Relaxed surfaces of AlTaO4 (P3121)

Miller indices refer to the conventional cell with roughly a = 5.4 Å, c = 12.1 Å. A slab's termination, or an adsorbate's site, needn't be the most stable one. Unless it was free, the lattice is the bulk crystal's, which may come from another functional.

A (01-12) slab (9 Al, 36 O and 9 Ta atoms), relaxed in r2SCAN:
54
Lattice="5.5959 0 0 0 15.6507 0 0 0 25.5448" pbc="T T F"
O 4.391 4.226 7.684
O 3.378 10.976 7.957
O 0.367 0.226 8.768
O 3.059 0.836 8.929
Al 1.502 1.506 8.894
O 0.719 6.196 8.852
O 0.226 9.009 8.909
Ta 5.426 4.556 9.046
Ta 4.066 9.578 9.01
O 2.909 8.162 9.137
O 3.954 13.57 9.132
O 1.051 3.062 9.213
Al 3.122 12.042 9.371
Al 1.25 7.696 9.503
Ta 4.36 15.315 9.517
O 1.644 12.408 10.243
O 3.87 10.767 10.424
O 4.368 4.576 10.579
O 1.235 7.655 11.271
O 4.48 15.482 11.326
Ta 1.352 12.312 12.093
Al 4.113 4.591 12.289
O 2.938 3.304 12.643
O 0.087 11.071 12.55
O 3.396 6.122 12.744
O 0.833 13.991 12.695
Ta 2.307 7.611 12.772
O 3.396 9.099 12.801
Al 5.473 15.436 12.772
O 0.833 1.23 12.85
O 2.938 11.917 12.902
O 0.087 4.15 12.995
Al 4.113 10.63 13.255
Ta 1.352 2.909 13.452
O 4.48 15.39 14.219
O 1.235 7.566 14.274
O 4.368 10.645 14.965
O 3.87 4.454 15.121
O 1.644 2.813 15.302
Al 1.25 7.525 16.042
Ta 4.36 15.557 16.028
Al 3.122 3.179 16.174
O 1.051 12.159 16.332
O 3.954 1.651 16.413
O 2.909 7.059 16.408
Ta 4.066 5.643 16.535
Ta 5.426 10.665 16.499
O 0.226 6.212 16.636
O 3.059 14.385 16.615
O 0.719 9.025 16.693
Al 1.502 13.715 16.65
O 0.367 14.995 16.776
O 3.378 4.245 17.588
O 4.391 10.995 17.861

A (01-12) slab (9 Al, 36 O and 9 Ta atoms), relaxed in r2SCAN with the first 18 atoms held:
54
Lattice="5.5959 0 0 0 15.6507 0 0 0 27.2573" pbc="T T F"
O 4.437 4.519 12.111
O 1.682 12.336 12.197
Al 1.458 1.564 13.075
Ta 4.258 9.392 13.078
O 0.261 0.339 13.427
O 0.931 6.117 13.54
O 2.983 8.122 13.468
O 3.696 13.854 13.523
Ta 5.474 4.609 13.629
Al 2.679 12.435 13.629
O 0.931 3.101 13.717
O 3.696 11.016 13.734
O 2.983 1.097 13.789
O 0.261 8.879 13.83
Al 1.458 7.654 14.182
Ta 4.258 15.478 14.18
O 4.437 4.7 15.146
O 1.682 12.533 15.06
O 1.549 6.374 7.602
O 3.365 0.061 8.926
Ta 1.751 6.223 9.316
O 3.514 5.707 9.69
O 1.059 10.852 9.731
O 3.172 13.091 9.868
O 0.241 13.795 9.896
Al 4.232 14.49 9.916
O 4.173 2.848 9.954
O 0.63 4.875 9.959
O 1.249 7.932 10.106
Ta 3.267 1.304 10.325
Al 4.583 4.524 10.349
Al 0.411 9.352 10.251
Ta 1.505 12.543 10.383
O 4.612 9.531 11.235
O 4.199 0.009 11.301
O 1.726 1.568 11.331
O 1.726 7.65 15.927
O 4.199 9.21 15.956
O 4.612 15.338 16.022
Al 4.583 4.695 16.908
Ta 3.267 7.914 16.932
Ta 1.505 12.327 16.874
Al 0.411 15.517 17.006
O 1.249 1.287 17.151
O 0.63 4.344 17.298
O 4.173 6.371 17.304
Al 4.232 10.379 17.342
O 0.241 11.074 17.361
O 3.172 11.778 17.389
O 1.059 14.017 17.526
O 3.514 3.511 17.567
Ta 1.751 2.995 17.941
O 3.365 9.157 18.332
O 1.549 2.845 19.655

A (10-11) slab (18 Al, 72 O and 18 Ta atoms), relaxed in r2SCAN with the first 38 atoms held:
108
Lattice="11.1919 0 0 2.798 13.2093 0 0 0 28.4249" pbc="T T F"
Al 5.477 5.843 11.958
Al 11.073 5.843 11.958
Al 1.458 1.181 12.614
Al 7.054 1.181 12.614
O 2.983 2.034 12.659
O 8.579 2.034 12.659
O 4.48 4.655 12.764
O 10.076 4.655 12.764
O 6.527 10.723 12.954
O 12.123 10.723 12.954
O 6.494 6.648 13.132
O 12.09 6.648 13.132
O 4.437 12.824 13.371
O 10.033 12.824 13.371
O 5.857 2.101 13.496
O 11.452 2.101 13.496
Ta 4.258 3.01 13.56
Ta 9.854 3.01 13.56
Ta 5.474 11.559 14.212
Ta 11.07 11.559 14.212
Ta 1.46 6.898 14.865
Ta 7.056 6.898 14.865
O 3.059 7.806 14.929
O 8.655 7.806 14.929
O 4.437 10.293 15.054
O 10.033 10.293 15.054
O 3.696 3.26 15.293
O 9.292 3.26 15.293
O 6.527 12.394 15.471
O 12.123 12.394 15.471
O 1.682 5.252 15.661
O 7.278 5.252 15.661
O 5.781 7.874 15.766
O 11.377 7.874 15.766
Al 4.256 8.727 15.811
Al 9.852 8.727 15.811
Al 2.679 4.065 16.467
Al 8.275 4.065 16.467
O 6.089 4.653 8.239
O 11.518 3.759 8.327
O 10.543 8.515 8.43
O 3.847 12.598 8.547
O 9.288 12.663 8.532
Al 4.774 3.582 8.632
O 12.448 6.625 8.667
O 4.813 1.928 8.831
Al 10.091 2.931 8.785
O 9.967 1.283 8.927
O 3.3 4.396 8.899
Al 12.236 8.363 9.048
O 8.855 4.063 9.135
O 2.781 8.766 9.069
Ta 1.523 4.909 9.185
O 8.102 7.05 9.165
Ta 7.48 5.29 9.33
Ta 5.472 0.274 9.67
Ta 13.891 13.127 9.735
Ta 9.511 8.285 9.97
O 5.578 9.741 10.428
O 13.034 11.601 10.439
Ta 4.058 8.697 10.46
O 7.2 12.184 10.535
O 11.596 9.024 10.585
O 8.394 9.551 10.747
O 12.187 4.915 10.927
O 6.686 5.033 10.939
O 4.576 6.953 10.935
O 0.845 0.916 11.013
O 6.586 0.991 10.974
O 10.019 6.868 11.049
Al 6.956 10.588 11.188
Al 12.663 10.2 11.4
O 3.001 9.343 11.785
O 0.485 0.283 16.627
Al 12.95 12.67 16.949
Al 7.084 12.612 17.15
O 5.826 0.289 17.449
O 1.705 2.891 17.356
O 7.358 2.872 17.383
O 3.714 8.906 17.441
O 3.725 4.981 17.522
O 9.324 4.99 17.542
O 9.356 8.901 17.455
O 9.133 0.736 17.756
O 7.267 11.021 17.799
Ta 1.426 1.153 17.932
O 3.045 0.302 18.033
O 13.094 11.303 17.962
Ta 7.285 1.201 18.138
Ta 8.552 10.035 18.706
Ta 2.751 9.807 18.757
Ta 4.521 5.219 19.188
Ta 9.867 5.006 19.28
O 5.976 6.458 19.255
O 9.728 11.191 19.317
O 11.369 1.027 19.35
Al 9.698 1.523 19.429
O 11.524 5.814 19.499
O 12.841 8.43 19.556
O 9.883 3.238 19.764
O 5.047 3.656 19.76
Al 1.715 6.776 19.795
Al 7.385 7.162 19.848
O 7.959 1.317 19.868
O 3.883 10.388 19.937
O 7.796 8.784 19.974
O 3.099 5.913 20.249
O 8.612 6.003 20.21

A (01-11) slab (18 Al, 72 O and 18 Ta atoms), relaxed in r2SCAN with the first 38 atoms held:
108
Lattice="11.1919 0 0 -2.798 13.2093 0 0 0 28.4249" pbc="T T F"
Al -0.119 9.399 11.958
Al 5.477 9.399 11.958
O 0.898 10.788 12.266
O 6.494 10.788 12.266
O 4.437 4.034 12.733
O 10.033 4.034 12.733
Al 1.458 0.927 12.805
Al 7.054 0.927 12.805
O -2.537 12.862 12.789
O 3.059 12.862 12.789
O 2.983 0.273 13.354
O 8.579 0.273 13.354
O -1.116 9.081 13.357
O 4.48 9.081 13.357
Ta 1.46 12.154 13.363
Ta 7.056 12.154 13.363
O 0.931 2.214 13.863
O 6.527 2.214 13.863
Ta -0.122 3.683 14.212
Ta 5.474 3.683 14.212
O 0.931 5.153 14.562
O 6.527 5.153 14.562
O 2.983 7.093 15.07
O 8.579 7.093 15.07
Ta -1.338 8.421 15.062
Ta 4.258 8.421 15.062
O 1.682 11.495 15.067
O 7.278 11.495 15.067
Al 1.458 6.44 15.619
Al 7.054 6.44 15.619
O 0.261 7.714 15.636
O 5.857 7.714 15.636
O 4.437 3.333 15.692
O 10.033 3.333 15.692
O -1.9 9.788 16.159
O 3.696 9.788 16.159
Al 2.679 11.177 16.467
Al 8.275 11.177 16.467
O 4.145 9.204 7.798
O -1.865 9.214 7.871
O 8.913 0.806 8.411
O 1.251 2.278 8.435
O 0.408 11.129 8.372
Al 4.25 7.662 8.56
O -2.481 12.003 8.745
O 5.866 7.15 8.827
O 6.048 11.312 8.822
Al 1.438 12.399 8.761
Ta -1.328 10.514 8.898
O 3.078 11.928 8.891
Ta 4.392 10.616 8.988
Al 7.167 12.663 9.025
O 3.765 0.76 9.088
O 2.747 7.036 9.078
Ta 2.495 2.101 9.636
O 3.322 3.782 9.973
Ta 8.822 1.613 10.088
O 9.536 3.31 10.125
Ta 6.801 6.611 10.413
O 0.17 5.5 10.557
Ta 1.613 6.652 10.587
O 4.403 9.674 10.574
O -1.156 9.813 10.629
O 9.904 0.233 10.668
O 8.494 5.862 10.704
O 5.62 5.323 10.832
O 7.291 1.474 11.143
Al 9.845 4.731 11.074
O 1.691 1.545 11.21
Al 4.022 4.71 11.235
O 0.99 8.135 11.446
O 6.469 8.002 11.561
O 2.886 5.982 11.692
O 2.836 1.296 16.673
O 3.766 12.403 17.047
Al 4.118 2.467 17.133
O 1.668 5.803 17.216
O 7.173 5.856 17.234
O -1.989 12.452 17.221
Al 9.771 2.805 17.411
O 5.622 1.706 17.556
O 7.044 10.572 17.572
O 8.465 1.606 17.729
O 1.503 10.785 17.77
Ta 1.543 0.821 17.857
O 0.146 2.022 17.879
Ta 6.953 0.592 18.208
O 9.434 4.251 18.314
O 3.345 3.422 18.352
Ta 2.615 5.141 18.683
Ta 8.126 5.515 18.793
O 3.884 6.555 19.067
Ta 6.169 10.7 19.153
O 4.815 9.408 19.274
O 5.494 12.382 19.297
O 2.657 0.498 19.385
Al 3.67 8.169 19.399
Ta 0.94 10.118 19.373
O 8.619 7.293 19.471
O -0.844 9.601 19.45
Al 8.788 8.933 19.721
O 5.812 0.361 19.79
O 2.117 8.766 19.832
O 7.026 4.765 19.911
Al 1.389 13.153 19.929
O 1.524 5.041 20.029
O 7.587 10.06 20.25
O 1.165 11.536 20.53
